Relaxed structures from a DFT study of iPrOH adsorbed on Ir(111), with a quarter layer of O in fcc hollows (2×2)

They can include metastable forms and reference structures, such as a clean host or a free molecule. Learned potentials proposed many of the starting structures, and made any amorphous part.

A slab (C3H8Ir64O5), relaxed in r2SCAN+rVV10 with the first 32 atoms held:
80
Lattice="10.8437 0 0 -5.4218 9.3909 0 0 0 29" pbc="T T F"
Ir 0 1.565 5
Ir 2.711 1.565 5
Ir 5.422 1.565 5
Ir 8.133 1.565 5
Ir -1.355 3.913 5
Ir 1.355 3.913 5
Ir 4.066 3.913 5
Ir 6.777 3.913 5
Ir -2.711 6.261 5
Ir 0 6.261 5
Ir 2.711 6.261 5
Ir 5.422 6.261 5
Ir -4.066 8.608 5
Ir -1.355 8.608 5
Ir 1.355 8.608 5
Ir 4.066 8.608 5
Ir 1.355 0.783 7.213
Ir 4.066 0.783 7.213
Ir 6.777 0.783 7.213
Ir 9.488 0.783 7.213
Ir 0 3.13 7.213
Ir 2.711 3.13 7.213
Ir 5.422 3.13 7.213
Ir 8.133 3.13 7.213
Ir -1.355 5.478 7.213
Ir 1.355 5.478 7.213
Ir 4.066 5.478 7.213
Ir 6.777 5.478 7.213
Ir -2.711 7.826 7.213
Ir 0 7.826 7.213
Ir 2.711 7.826 7.213
Ir 5.422 7.826 7.213
Ir 1.362 2.343 9.405
Ir 6.78 2.345 9.397
Ir -1.35 2.35 9.379
Ir 4.07 2.351 9.378
Ir -2.702 4.691 9.38
Ir 0.001 4.691 9.379
Ir 2.718 4.693 9.377
Ir 5.423 4.694 9.383
Ir -4.063 7.044 9.383
Ir -1.35 7.042 9.399
Ir 4.068 7.043 9.4
Ir 1.358 7.054 9.408
Ir -5.416 9.386 9.378
Ir -2.712 9.385 9.38
Ir 0.006 9.388 9.386
Ir 2.705 9.384 9.406
Ir 0.058 1.593 11.635
Ir 2.668 1.589 11.632
Ir 5.472 1.62 11.611
Ir 8.083 1.615 11.62
Ir 1.36 3.841 11.633
Ir -1.35 3.912 11.561
Ir 4.067 3.912 11.559
Ir 6.78 3.856 11.63
Ir -2.659 6.288 11.632
Ir -0.065 6.283 11.624
Ir 2.773 6.282 11.625
Ir 5.368 6.292 11.636
Ir -1.374 8.538 11.617
Ir 4.079 8.543 11.63
Ir -4.064 8.608 11.56
Ir 1.355 8.612 11.616
O 9.48 0.783 12.841
O 1.352 5.468 12.838
O 6.778 5.477 12.847
O 4.1 0.766 12.863
O 1.245 8.877 13.773
H 0.367 9.239 13.973
H 2.268 7.2 14.3
H -0.151 6.769 14.64
C 1.655 7.932 14.826
H 3.325 9.193 15.31
C 0.428 7.278 15.412
C 2.492 8.706 15.818
H -0.207 8.02 15.906
H 0.723 6.538 16.159
H 7.314 0.078 16.321
H 2.889 8.027 16.575

A slab (C3H8Ir64O5), relaxed in r2SCAN+rVV10 with the first 32 atoms held:
80
Lattice="10.8437 0 0 -5.4218 9.3909 0 0 0 29" pbc="T T F"
Ir 0 1.565 5
Ir 2.711 1.565 5
Ir 5.422 1.565 5
Ir 8.133 1.565 5
Ir -1.355 3.913 5
Ir 1.355 3.913 5
Ir 4.066 3.913 5
Ir 6.777 3.913 5
Ir -2.711 6.261 5
Ir 0 6.261 5
Ir 2.711 6.261 5
Ir 5.422 6.261 5
Ir -4.066 8.608 5
Ir -1.355 8.608 5
Ir 1.355 8.608 5
Ir 4.066 8.608 5
Ir 1.355 0.783 7.213
Ir 4.066 0.783 7.213
Ir 6.777 0.783 7.213
Ir 9.488 0.783 7.213
Ir 0 3.13 7.213
Ir 2.711 3.13 7.213
Ir 5.422 3.13 7.213
Ir 8.133 3.13 7.213
Ir -1.355 5.478 7.213
Ir 1.355 5.478 7.213
Ir 4.066 5.478 7.213
Ir 6.777 5.478 7.213
Ir -2.711 7.826 7.213
Ir 0 7.826 7.213
Ir 2.711 7.826 7.213
Ir 5.422 7.826 7.213
Ir -1.35 2.349 9.379
Ir 1.364 2.344 9.404
Ir 6.781 2.343 9.399
Ir 4.071 2.351 9.38
Ir -2.703 4.69 9.38
Ir 0 4.69 9.38
Ir 2.719 4.693 9.379
Ir 5.423 4.693 9.382
Ir -4.065 7.043 9.382
Ir -1.351 7.042 9.396
Ir 4.067 7.043 9.399
Ir 1.358 7.052 9.406
Ir -5.417 9.386 9.378
Ir -2.713 9.386 9.377
Ir 0.006 9.387 9.387
Ir 2.702 9.384 9.409
Ir 0.067 1.599 11.632
Ir 2.669 1.59 11.63
Ir 5.473 1.618 11.617
Ir 8.08 1.61 11.624
Ir 1.361 3.848 11.636
Ir -1.351 3.908 11.56
Ir 4.068 3.911 11.56
Ir 6.779 3.854 11.633
Ir -2.661 6.285 11.63
Ir -0.067 6.28 11.622
Ir 2.772 6.282 11.628
Ir 5.366 6.292 11.635
Ir -1.382 8.536 11.605
Ir 4.077 8.543 11.625
Ir -4.066 8.608 11.558
Ir 1.349 8.608 11.627
O 9.502 0.789 12.833
O 1.351 5.483 12.838
O 6.778 5.477 12.846
O 4.097 0.761 12.865
O 0.992 8.613 13.798
H 0.143 9.087 13.846
H 3.422 7.758 14.334
H 7.815 0.636 14.393
C 1.878 9.172 14.837
C 2.857 8.089 15.208
H 2.335 7.228 15.63
H 5.708 0.995 15.651
H 3.568 8.474 15.941
C 6.417 0.23 15.98
H 0.444 8.777 16.398
H 7.034 0.665 16.767

A slab (C3H8Ir64O5), relaxed in r2SCAN+rVV10 with the first 32 atoms held:
80
Lattice="10.8437 0 0 -5.4218 9.3909 0 0 0 29" pbc="T T F"
Ir 0 1.565 5
Ir 2.711 1.565 5
Ir 5.422 1.565 5
Ir 8.133 1.565 5
Ir -1.355 3.913 5
Ir 1.355 3.913 5
Ir 4.066 3.913 5
Ir 6.777 3.913 5
Ir -2.711 6.261 5
Ir 0 6.261 5
Ir 2.711 6.261 5
Ir 5.422 6.261 5
Ir -4.066 8.608 5
Ir -1.355 8.608 5
Ir 1.355 8.608 5
Ir 4.066 8.608 5
Ir 1.355 0.783 7.213
Ir 4.066 0.783 7.213
Ir 6.777 0.783 7.213
Ir 9.488 0.783 7.213
Ir 0 3.13 7.213
Ir 2.711 3.13 7.213
Ir 5.422 3.13 7.213
Ir 8.133 3.13 7.213
Ir -1.355 5.478 7.213
Ir 1.355 5.478 7.213
Ir 4.066 5.478 7.213
Ir 6.777 5.478 7.213
Ir -2.711 7.826 7.213
Ir 0 7.826 7.213
Ir 2.711 7.826 7.213
Ir 5.422 7.826 7.213
Ir 1.358 2.343 9.405
Ir 4.071 2.348 9.38
Ir 6.782 2.344 9.396
Ir -1.35 2.353 9.376
Ir -2.703 4.693 9.38
Ir 0 4.692 9.38
Ir 2.717 4.691 9.376
Ir 5.422 4.692 9.383
Ir -4.062 7.044 9.382
Ir -1.349 7.042 9.399
Ir 4.067 7.043 9.4
Ir 1.36 7.054 9.409
Ir -5.413 9.385 9.376
Ir -2.709 9.385 9.383
Ir 0.014 9.384 9.4
Ir 2.712 9.388 9.393
Ir 0.044 1.589 11.631
Ir 2.652 1.595 11.637
Ir 5.473 1.617 11.623
Ir 8.084 1.619 11.604
Ir 1.355 3.839 11.631
Ir -1.351 3.911 11.56
Ir 4.065 3.912 11.559
Ir 6.777 3.856 11.63
Ir -2.656 6.291 11.633
Ir -0.063 6.287 11.624
Ir 2.775 6.28 11.623
Ir 5.369 6.291 11.636
Ir -1.365 8.54 11.63
Ir 4.088 8.542 11.615
Ir -4.064 8.608 11.56
Ir 1.364 8.613 11.627
O 4.075 0.781 12.834
O 1.352 5.464 12.834
O 6.779 5.477 12.845
O 9.456 0.769 12.867
O 1.532 8.915 13.803
H 7.771 0.049 13.852
H -0.365 7.176 14.347
H 2.123 7.009 14.381
C 1.617 7.863 14.835
C 0.204 7.508 15.219
H 3.447 8.687 15.636
H -0.302 8.369 15.657
H 0.216 6.691 15.942
C 2.442 8.42 15.973
H 1.962 9.302 16.403
H 2.542 7.666 16.754

A slab (C3H8Ir64O5), relaxed in r2SCAN+rVV10 with the first 32 atoms held:
80
Lattice="10.8437 0 0 -5.4218 9.3909 0 0 0 29" pbc="T T F"
Ir 0 1.565 5
Ir 2.711 1.565 5
Ir 5.422 1.565 5
Ir 8.133 1.565 5
Ir -1.355 3.913 5
Ir 1.355 3.913 5
Ir 4.066 3.913 5
Ir 6.777 3.913 5
Ir -2.711 6.261 5
Ir 0 6.261 5
Ir 2.711 6.261 5
Ir 5.422 6.261 5
Ir -4.066 8.608 5
Ir -1.355 8.608 5
Ir 1.355 8.608 5
Ir 4.066 8.608 5
Ir 1.355 0.783 7.213
Ir 4.066 0.783 7.213
Ir 6.777 0.783 7.213
Ir 9.488 0.783 7.213
Ir 0 3.13 7.213
Ir 2.711 3.13 7.213
Ir 5.422 3.13 7.213
Ir 8.133 3.13 7.213
Ir -1.355 5.478 7.213
Ir 1.355 5.478 7.213
Ir 4.066 5.478 7.213
Ir 6.777 5.478 7.213
Ir -2.711 7.826 7.213
Ir 0 7.826 7.213
Ir 2.711 7.826 7.213
Ir 5.422 7.826 7.213
Ir -1.35 2.349 9.379
Ir 1.363 2.344 9.405
Ir 6.781 2.344 9.399
Ir 4.071 2.351 9.38
Ir -2.703 4.69 9.38
Ir 0 4.69 9.379
Ir 2.719 4.692 9.378
Ir 5.423 4.693 9.383
Ir -4.064 7.043 9.383
Ir -1.351 7.042 9.397
Ir 4.067 7.042 9.4
Ir 1.358 7.051 9.405
Ir -5.416 9.386 9.377
Ir -2.712 9.386 9.378
Ir 0.006 9.387 9.386
Ir 2.703 9.383 9.408
Ir 0.065 1.597 11.633
Ir 2.669 1.59 11.632
Ir 5.474 1.616 11.618
Ir 8.081 1.61 11.624
Ir 1.361 3.849 11.635
Ir -1.351 3.909 11.561
Ir 4.068 3.911 11.56
Ir 6.78 3.854 11.633
Ir -2.659 6.287 11.63
Ir -0.068 6.278 11.62
Ir 2.774 6.282 11.63
Ir 5.368 6.292 11.636
Ir -1.377 8.538 11.611
Ir 4.079 8.544 11.624
Ir -4.065 8.608 11.559
Ir 1.352 8.607 11.616
O 9.495 0.791 12.838
O 1.351 5.485 12.841
O 6.779 5.478 12.847
O 4.098 0.762 12.863
O 1.074 8.567 13.773
H 0.33 9.155 13.979
H 3.043 8.513 14.284
H 7.63 1.427 14.659
C 2.106 8.67 14.82
H 1.86 6.586 15.277
C 7.485 0.661 15.424
C 1.865 7.544 15.798
H 6.529 0.833 15.928
H 8.279 0.767 16.165
H 0.908 7.673 16.31
H 2.658 7.533 16.549

A slab (C3H8Ir64O5), relaxed in r2SCAN+rVV10 with the first 32 atoms held:
80
Lattice="10.8437 0 0 -5.4218 9.3909 0 0 0 29" pbc="T T F"
Ir 0 1.565 5
Ir 2.711 1.565 5
Ir 5.422 1.565 5
Ir 8.133 1.565 5
Ir -1.355 3.913 5
Ir 1.355 3.913 5
Ir 4.066 3.913 5
Ir 6.777 3.913 5
Ir -2.711 6.261 5
Ir 0 6.261 5
Ir 2.711 6.261 5
Ir 5.422 6.261 5
Ir -4.066 8.608 5
Ir -1.355 8.608 5
Ir 1.355 8.608 5
Ir 4.066 8.608 5
Ir 1.355 0.783 7.213
Ir 4.066 0.783 7.213
Ir 6.777 0.783 7.213
Ir 9.488 0.783 7.213
Ir 0 3.13 7.213
Ir 2.711 3.13 7.213
Ir 5.422 3.13 7.213
Ir 8.133 3.13 7.213
Ir -1.355 5.478 7.213
Ir 1.355 5.478 7.213
Ir 4.066 5.478 7.213
Ir 6.777 5.478 7.213
Ir -2.711 7.826 7.213
Ir 0 7.826 7.213
Ir 2.711 7.826 7.213
Ir 5.422 7.826 7.213
Ir 1.357 2.346 9.398
Ir 4.071 2.349 9.383
Ir 6.784 2.345 9.399
Ir -1.352 2.35 9.393
Ir -2.703 4.691 9.386
Ir -0.001 4.691 9.396
Ir 2.718 4.691 9.379
Ir 5.423 4.691 9.381
Ir -4.061 7.045 9.382
Ir -1.351 7.039 9.399
Ir 1.359 7.045 9.382
Ir 4.071 7.042 9.401
Ir -5.413 9.386 9.377
Ir -2.709 9.387 9.383
Ir 0.008 9.386 9.381
Ir 2.71 9.386 9.38
Ir 0.061 1.589 11.618
Ir 2.655 1.597 11.636
Ir 5.477 1.595 11.632
Ir 8.072 1.588 11.619
Ir 1.364 3.844 11.629
Ir 6.767 3.846 11.622
Ir -1.357 3.909 11.602
Ir 4.068 3.912 11.559
Ir -2.654 6.302 11.631
Ir -0.058 6.302 11.63
Ir 2.773 6.295 11.633
Ir 5.365 6.295 11.635
Ir -1.354 8.545 11.634
Ir 4.069 8.547 11.631
Ir -4.065 8.608 11.559
Ir 1.359 8.607 11.561
O 4.067 0.784 12.84
O 1.36 5.478 12.83
O 6.78 5.478 12.838
O 9.49 0.788 12.861
H -1.375 3.842 13.443
H -0.695 1.817 14.507
H 7.853 2.265 14.542
C -1.316 3.63 14.638
H 7.402 3.965 14.75
O -0.357 2.663 14.841
H 0.146 5.181 14.882
H -1.541 5.741 14.924
C 8.131 3.203 15.026
C -0.861 4.941 15.22
H 8.106 3.059 16.11
H -0.861 4.86 16.31

A slab (C3H8Ir64O5), relaxed in rev-vdW-DF2 with the first 32 atoms held:
80
Lattice="10.9141 0 0 -5.4571 9.4519 0 0 0 29.1885" pbc="T T F"
Ir 0 1.575 5.033
Ir 2.729 1.575 5.033
Ir 5.457 1.575 5.033
Ir 8.186 1.575 5.033
Ir -1.364 3.938 5.033
Ir 1.364 3.938 5.033
Ir 4.092 3.938 5.033
Ir 6.821 3.938 5.033
Ir -2.729 6.302 5.033
Ir 0 6.302 5.033
Ir 2.729 6.302 5.033
Ir 5.457 6.302 5.033
Ir -4.092 8.664 5.033
Ir -1.364 8.664 5.033
Ir 1.364 8.664 5.033
Ir 4.092 8.664 5.033
Ir 1.364 0.788 7.26
Ir 4.092 0.788 7.26
Ir 6.821 0.788 7.26
Ir 9.55 0.788 7.26
Ir 0 3.15 7.26
Ir 2.729 3.15 7.26
Ir 5.457 3.15 7.26
Ir 8.186 3.15 7.26
Ir -1.364 5.514 7.26
Ir 1.364 5.514 7.26
Ir 4.092 5.514 7.26
Ir 6.821 5.514 7.26
Ir -2.729 7.877 7.26
Ir 0 7.877 7.26
Ir 2.729 7.877 7.26
Ir 5.457 7.877 7.26
Ir -1.36 2.365 9.441
Ir 4.096 2.366 9.44
Ir -2.722 4.723 9.441
Ir 0.001 4.722 9.441
Ir 2.734 4.724 9.438
Ir 5.458 4.725 9.444
Ir -4.091 7.089 9.444
Ir -5.452 9.448 9.44
Ir -2.729 9.447 9.442
Ir 0.005 9.449 9.447
Ir 1.371 2.359 9.473
Ir 6.824 2.361 9.464
Ir -1.36 7.088 9.466
Ir 1.366 7.101 9.469
Ir 4.094 7.088 9.467
Ir 2.721 9.446 9.467
Ir -1.359 3.937 11.636
Ir 4.093 3.937 11.633
Ir -4.091 8.664 11.635
Ir 0.052 1.601 11.708
Ir 2.691 1.596 11.705
Ir 5.501 1.627 11.682
Ir 8.143 1.622 11.692
Ir 1.368 3.873 11.705
Ir 6.824 3.885 11.703
Ir -2.681 6.327 11.705
Ir -0.06 6.319 11.696
Ir 2.786 6.32 11.697
Ir 5.407 6.33 11.709
Ir -1.384 8.6 11.688
Ir 4.106 8.605 11.701
Ir 1.364 8.667 11.691
O 9.543 0.787 12.936
O 1.361 5.505 12.933
O 6.823 5.512 12.94
O 4.13 0.768 12.958
O 1.241 8.935 13.87
H 0.339 9.267 14.068
H 2.298 7.261 14.394
H -0.113 6.807 14.817
C 1.692 8.004 14.931
H 3.377 9.292 15.342
C 0.485 7.345 15.566
C 2.56 8.799 15.887
H -0.15 8.094 16.069
H 0.813 6.62 16.325
H 7.425 0.115 16.409
H 2.994 8.125 16.641

A slab (C3H8Ir64O5), relaxed in vdW-DF2 with the first 32 atoms held:
80
Lattice="11.2731 0 0 -5.6365 9.7628 0 0 0 30.1484" pbc="T T F"
Ir 0 1.627 5.198
Ir 2.818 1.627 5.198
Ir 5.637 1.627 5.198
Ir 8.455 1.627 5.198
Ir -1.409 4.068 5.198
Ir 1.409 4.068 5.198
Ir 4.227 4.068 5.198
Ir 7.045 4.068 5.198
Ir -2.818 6.509 5.198
Ir 0 6.509 5.198
Ir 2.818 6.509 5.198
Ir 5.637 6.509 5.198
Ir -4.227 8.949 5.198
Ir -1.409 8.949 5.198
Ir 1.409 8.949 5.198
Ir 4.227 8.949 5.198
Ir 1.409 0.814 7.499
Ir 4.227 0.814 7.499
Ir 7.045 0.814 7.499
Ir 9.864 0.814 7.499
Ir 0 3.254 7.499
Ir 2.818 3.254 7.499
Ir 5.637 3.254 7.499
Ir 8.455 3.254 7.499
Ir -1.409 5.695 7.499
Ir 1.409 5.695 7.499
Ir 4.227 5.695 7.499
Ir 7.045 5.695 7.499
Ir -2.818 8.136 7.499
Ir 0 8.136 7.499
Ir 2.818 8.136 7.499
Ir 5.637 8.136 7.499
Ir -1.406 2.442 9.742
Ir 4.229 2.442 9.742
Ir -2.81 4.877 9.74
Ir 0.001 4.879 9.742
Ir 2.825 4.878 9.737
Ir 5.637 4.881 9.743
Ir -4.226 7.322 9.743
Ir -5.63 9.758 9.738
Ir -2.819 9.76 9.742
Ir 1.412 2.439 9.774
Ir 7.046 2.44 9.765
Ir -1.408 7.323 9.766
Ir 1.409 7.333 9.772
Ir 4.227 7.323 9.767
Ir 0.007 9.759 9.751
Ir 2.811 9.758 9.769
Ir -1.401 4.064 12.005
Ir 4.229 4.065 12.004
Ir -4.223 8.948 12.005
Ir 0.099 1.677 12.116
Ir 2.73 1.677 12.117
Ir 5.724 1.702 12.093
Ir 8.36 1.704 12.097
Ir 1.415 3.954 12.115
Ir 7.048 3.977 12.11
Ir 2.924 6.548 12.098
Ir -2.739 6.552 12.111
Ir -0.114 6.553 12.099
Ir 5.55 6.558 12.114
Ir -1.43 8.835 12.097
Ir 4.246 8.837 12.101
Ir 1.413 8.946 12.058
O 9.854 0.813 13.243
O 1.405 5.697 13.242
O 4.254 0.799 13.265
O 7.044 5.695 13.276
O 1.321 9.169 14.374
H 0.41 9.396 14.636
H 2.624 7.654 14.858
H 0.354 6.855 15.447
C 1.966 8.308 15.43
H 9.128 0.05 15.734
C 0.899 7.488 16.148
C 2.788 9.229 16.33
H 0.193 8.141 16.673
H 7.777 0.151 16.883
H 1.372 6.842 16.891
H 3.352 8.63 17.05
